Computed properties of LiHfNO (Pmmn)

This crystal was built from LiTiNO (Pmmn; itself a constructed crystal) by replacing Ti by Hf.

We optimised the atoms and lattice with plane-wave HSE06 in VASP, keeping the symmetry. For comparison we relaxed it with r2SCAN (VASP) and the machine-learned potential SevenNet-l3i5.

Computing times, on virtual CPUs of a shared Intel Xeon server
Method | k-points | One run
HSE06 (VASP) | 5×4×3 | 4.1 min on 16 CPUs
r2SCAN (VASP) | 8×6×4 | 2.3 min on 1 CPU
SCAN (VASP) | 8×6×4 | 3.9 min on 1 CPU
TASK (VASP) | 8×6×4 | 1.9 min on 1 CPU
TPSSh (VASP) | 5×3×2 | 3.5 min on 2 CPUs
HSE06+BSE (VASP) | 11×8×6 | 78 min on 16 CPUs
SevenNet-l3i5 | n/a | under 1 s on 1 CPU
One run is the wall time to compute the 8-atom cell from scratch, at fixed geometry with those k-points, plus any analysis of its bands, orbitals and charges, which differs between methods. Semilocal runs correct the energies, forces and stresses of HSE06 (VASP) for a coarse k-mesh, and a single run's time leaves them out. The time of a method with +BSE in its name includes its semilocal bands and screening, but not the run whose gap it borrows.

A machine-learned potential finds that this structure, once disturbed, distorts and gains at least 17 meV per atom. The HSE06 k-mesh is coarse, which can put its gap about 0.05 eV off.

The crystal is orthorhombic (Pmmn). Its primitive cell in JSON:
{"lattice_angstrom": [[3.1679, 0.0, 0.0], [0.0, 4.2671, 0.0], [0.0, 0.0, 6.2523]], "species": ["Li", "Li", "N", "N", "O", "O", "Hf", "Hf"], "fractional": [[0.0, 0.0, 0.1186], [0.5, 0.5, 0.8814], [0.0, 0.5, 0.5997], [0.5, 0.0, 0.4003], [0.0, 0.5, 0.1381], [0.5, 0.0, 0.8619], [0.0, 0.0, 0.6425], [0.5, 0.5, 0.3575]]}

At 0 K, PBEsol in the program VASP finds it unstable against strain.

Band gap (eV): HSE06 gives 3.14, r2SCAN gives 2.40
Formation energy (eV/atom): HSE06 gives −2.332, r2SCAN gives −2.476, SevenNet-l3i5 gives −2.207
Volume per atom (Å³): HSE06 gives 10.56, r2SCAN gives 10.58, SevenNet-l3i5 gives 10.88
Harmonic-mean electron mass (m_e): r2SCAN gives 0.601
Highest TO phonon at Γ (cm⁻¹): SevenNet-l3i5 gives 564

In HSE06 the gap is direct; the valence edge is mainly N p; the conduction edge is mainly Hf d. Excitons were added by the Bethe-Salpeter equation (HSE06+BSE, in VASP), on r2SCAN bands moved rigidly to the gap of HSE06. The equation's k-mesh and limited bands can put its refractive index 5% off, or 10% near the absorption edge. HSE06's gap is often 1 to 3 eV too narrow in a wide-gap crystal, and about 1 eV in a thin film, which puts the excitons too low by as much, and an index up to 15% too high. In HSE06+BSE, the mean refractive index at 589 nm is 2.49.